Relaxed structures: Pnma Ru2Si(001) on Fm-3m ScSb(100)

4 cells of Ru2Si(001) on 5 of ScSb(100), with [010] along [011]; the film is strained by +3.7% and −1.3% in the plane and −1.1% along its normal. The learned potential PET-MAD placed the film on the substrate, for up to three pairs of terminations. DFT then relaxed up to 6 Å on each side of the interface, with the rest of the substrate held and the rest of the film rigid, and the same atoms of each slab alone.

The interface (64 Ru, 20 Sb, 20 Sc and 32 Si atoms), relaxed in r2SCAN+rVV10:
136
Lattice="4.152 0 0 0 20.7598 0 0 0 38.4" pbc="T T F"
Sb 4.152 0.005 7.128
Sb 4.152 4.157 7.128
Sb 4.152 8.309 7.128
Sb 4.152 12.461 7.128
Sb 4.152 16.613 7.128
Sc 2.073 2.085 7.426
Sc 2.073 6.237 7.426
Sc 2.073 10.389 7.426
Sc 2.073 14.541 7.426
Sc 2.073 18.693 7.426
Sc 0.001 0.003 10.163
Sc 0.001 4.155 10.163
Sc 0.001 8.307 10.163
Sc 0.001 12.459 10.163
Sc 0.001 16.611 10.163
Sb 2.076 2.079 10.254
Sb 2.076 6.231 10.254
Sb 2.076 10.383 10.254
Sb 2.076 14.535 10.254
Sb 2.076 18.687 10.254
Sb 4.151 4.145 13.005
Sb 4.151 0.016 13.06
Sb 4.151 8.299 13.098
Sb 4.151 12.48 13.126
Sb 4.151 16.664 13.095
Sc 2.075 2.06 13.158
Sc 2.075 6.205 13.211
Sc 2.075 10.379 13.221
Sc 2.074 14.584 13.223
Sc 2.074 18.756 13.2
Sc 4.149 4.051 15.798
Sc 4.149 0.271 15.928
Sc 4.149 8.16 15.94
Sc 4.15 16.877 15.928
Sc 4.149 12.493 15.978
Sb 2.073 2.132 16.182
Sb 2.073 10.313 16.346
Sb 2.073 14.695 16.267
Sb 2.074 6.015 16.377
Sb 2.074 18.986 16.365
Ru 4.149 14.871 17.958
Ru 4.149 19.578 18.048
Ru 4.149 9.966 18.076
Ru 4.149 5.01 18.222
Si 4.15 2.555 18.467
Si 4.149 17.306 18.542
Si 4.149 7.659 18.629
Si 4.149 12.577 18.607
Ru 2.075 1.014 18.714
Ru 2.073 6.178 19.16
Ru 2.073 11.301 19.165
Ru 2.073 16.392 19.244
Ru 2.073 3.519 19.649
Ru 2.073 19.071 19.628
Ru 2.073 8.693 19.671
Ru 2.073 13.823 19.669
Si 4.149 14.936 20.481
Si 4.149 20.185 20.462
Si 4.149 4.532 20.623
Si 4.149 9.736 20.579
Ru 4.149 1.819 20.696
Ru 4.149 6.976 20.812
Ru 4.149 12.157 20.84
Ru 4.149 17.397 20.85
Ru 2.073 0.08 21.688
Ru 2.073 5.342 21.736
Ru 2.073 10.505 21.721
Ru 2.073 15.664 21.719
Si 2.074 2.517 21.87
Si 2.073 7.767 21.918
Si 2.073 12.95 21.928
Si 2.073 18.147 21.915
Ru 4.15 3.585 22.808
Ru 4.15 8.805 22.822
Ru 4.15 14.008 22.797
Ru 4.15 19.209 22.795
Ru 4.147 1.014 23.358
Ru 4.147 6.204 23.358
Ru 4.147 11.394 23.358
Ru 4.147 16.584 23.358
Si 2.07 5.09 24.211
Si 2.07 10.28 24.211
Si 2.07 15.47 24.211
Si 2.07 20.66 24.211
Ru 2.074 2.682 24.387
Ru 2.074 7.872 24.387
Ru 2.074 13.062 24.387
Ru 2.074 18.252 24.387
Ru 4.145 4.387 25.411
Ru 4.145 9.577 25.411
Ru 4.145 14.767 25.411
Ru 4.145 19.957 25.411
Si 4.149 1.98 25.582
Si 4.149 7.17 25.582
Si 4.149 12.36 25.582
Si 4.149 17.55 25.582
Ru 2.071 0.862 26.437
Ru 2.071 6.051 26.437
Ru 2.071 11.241 26.437
Ru 2.071 16.431 26.437
Ru 2.071 3.462 26.963
Ru 2.071 8.652 26.963
Ru 2.071 13.841 26.963
Ru 2.071 19.032 26.963
Si 4.149 4.526 27.894
Si 4.149 9.716 27.894
Si 4.149 14.905 27.894
Si 4.149 20.095 27.894
Ru 4.146 1.775 28.11
Ru 4.146 6.965 28.11
Ru 4.146 12.155 28.11
Ru 4.146 17.344 28.11
Ru 2.072 0.07 29.02
Ru 2.072 5.26 29.02
Ru 2.072 10.45 29.02
Ru 2.072 15.64 29.02
Si 2.069 2.551 29.124
Si 2.069 7.741 29.124
Si 2.069 12.931 29.124
Si 2.069 18.121 29.124
Ru 4.146 3.636 30.198
Ru 4.146 8.826 30.198
Ru 4.146 14.015 30.198
Ru 4.146 19.206 30.198
Ru 4.149 0.929 30.676
Ru 4.149 6.119 30.676
Ru 4.149 11.309 30.676
Ru 4.149 16.499 30.676
Ru 2.071 1.975 31.349
Si 2.067 4.468 31.3
Ru 2.071 7.165 31.349
Si 2.067 9.658 31.3
Ru 2.071 12.354 31.349
Si 2.067 14.847 31.3
Ru 2.071 17.544 31.349
Si 2.067 20.037 31.3

The strained slab of Pnma Ru2Si(001) alone (64 Ru and 32 Si atoms), relaxed in r2SCAN+rVV10:
96
Lattice="4.152 0 0 0 20.7598 0 0 0 25.92" pbc="T T F"
Si 4.15 2.607 6.525
Ru 4.15 5.113 6.465
Si 4.15 7.797 6.525
Ru 4.15 10.303 6.465
Si 4.15 12.987 6.525
Ru 4.15 15.493 6.465
Si 4.15 18.177 6.525
Ru 4.15 20.682 6.465
Ru 2.074 1.085 7.252
Ru 2.074 6.276 7.252
Ru 2.074 11.465 7.252
Ru 2.074 16.655 7.252
Ru 2.074 3.551 7.658
Ru 2.074 8.741 7.658
Ru 2.074 13.931 7.658
Ru 2.074 19.12 7.659
Si 4.15 4.604 8.713
Si 4.15 9.794 8.713
Si 4.15 14.984 8.713
Si 4.15 20.174 8.713
Ru 4.15 1.888 8.821
Ru 4.15 7.078 8.821
Ru 4.15 12.268 8.821
Ru 4.15 17.458 8.821
Ru 2.074 0.203 9.757
Ru 2.074 5.393 9.757
Ru 2.074 10.583 9.757
Ru 2.074 15.773 9.757
Si 2.074 2.642 9.952
Si 2.074 7.832 9.952
Si 2.074 13.022 9.952
Si 2.074 18.212 9.953
Ru 4.151 3.67 10.888
Ru 4.151 8.859 10.888
Ru 4.15 14.049 10.888
Ru 4.151 19.239 10.888
Ru 4.149 1.074 11.421
Ru 4.149 6.264 11.421
Ru 4.149 11.454 11.421
Ru 4.149 16.644 11.421
Si 2.071 5.15 12.275
Si 2.071 10.34 12.275
Si 2.071 15.53 12.275
Si 2.071 20.72 12.275
Ru 2.075 2.742 12.45
Ru 2.075 7.932 12.45
Ru 2.075 13.121 12.45
Ru 2.075 18.311 12.45
Ru 4.146 4.447 13.475
Ru 4.146 9.636 13.475
Ru 4.146 14.826 13.475
Ru 4.146 20.016 13.475
Si 4.151 2.039 13.646
Si 4.151 7.229 13.646
Si 4.151 12.419 13.646
Si 4.151 17.609 13.646
Ru 2.073 0.921 14.501
Ru 2.073 6.111 14.501
Ru 2.073 11.301 14.501
Ru 2.073 16.491 14.501
Ru 2.072 3.521 15.026
Ru 2.072 8.711 15.026
Ru 2.072 13.901 15.026
Ru 2.072 19.091 15.026
Si 4.15 4.585 15.958
Si 4.15 9.775 15.958
Si 4.15 14.965 15.958
Si 4.15 20.155 15.958
Ru 4.147 1.834 16.174
Ru 4.147 7.024 16.174
Ru 4.147 12.214 16.174
Ru 4.147 17.404 16.174
Ru 2.073 0.13 17.083
Ru 2.073 5.32 17.083
Ru 2.073 10.51 17.083
Ru 2.073 15.7 17.083
Si 2.07 2.611 17.187
Si 2.07 7.8 17.187
Si 2.07 12.99 17.187
Si 2.07 18.18 17.187
Ru 4.147 3.695 18.262
Ru 4.147 8.885 18.262
Ru 4.147 14.075 18.262
Ru 4.147 19.265 18.262
Ru 4.15 0.989 18.74
Ru 4.15 6.179 18.74
Ru 4.15 11.369 18.74
Ru 4.15 16.559 18.74
Ru 2.073 2.034 19.412
Si 2.069 4.527 19.364
Ru 2.073 7.224 19.412
Si 2.069 9.717 19.364
Ru 2.073 12.414 19.412
Si 2.069 14.907 19.364
Ru 2.073 17.604 19.412
Si 2.069 20.097 19.364
